Relaxed structures: Fm-3m Ag(110) on Pnma NdScO3(001)

4 cells of Ag(110) on 1 of NdScO3(001), with [1-10] along [100]; the film is strained by +0.4% and −2.0% in the plane and +1.2% along its normal. The learned potential PET-MAD placed the film on the substrate, for up to three pairs of terminations. DFT then relaxed up to 6 Å on each side of the interface, with the rest of the substrate held and the rest of the film rigid, and the same atoms of each slab alone.

The strained slab of Fm-3m Ag(110) alone (Ag32), relaxed in r2SCAN+rVV10:
32
Lattice="5.7957 0 0 0 8.0038 0 0 0 24" pbc="T T F"
Ag 1.379 0.017 6.969
Ag 4.277 0.017 6.969
Ag 1.379 4.019 6.969
Ag 4.277 4.019 6.969
Ag 2.83 2.017 8.325
Ag 5.728 2.017 8.325
Ag 2.83 6.019 8.325
Ag 5.728 6.019 8.325
Ag 1.382 0.016 9.828
Ag 4.279 0.016 9.828
Ag 1.382 4.018 9.828
Ag 4.279 4.018 9.828
Ag 2.829 2.016 11.271
Ag 5.727 2.016 11.271
Ag 2.829 6.018 11.271
Ag 5.727 6.018 11.271
Ag 1.379 0.015 12.733
Ag 4.277 0.015 12.733
Ag 1.379 4.017 12.733
Ag 4.277 4.017 12.733
Ag 2.833 2.016 14.177
Ag 5.731 2.016 14.177
Ag 2.833 6.018 14.177
Ag 5.731 6.018 14.177
Ag 1.383 0.015 15.678
Ag 4.281 0.015 15.678
Ag 1.383 4.017 15.678
Ag 4.281 4.017 15.678
Ag 2.829 2.015 17.031
Ag 5.727 2.015 17.031
Ag 2.829 6.017 17.031
Ag 5.727 6.017 17.031
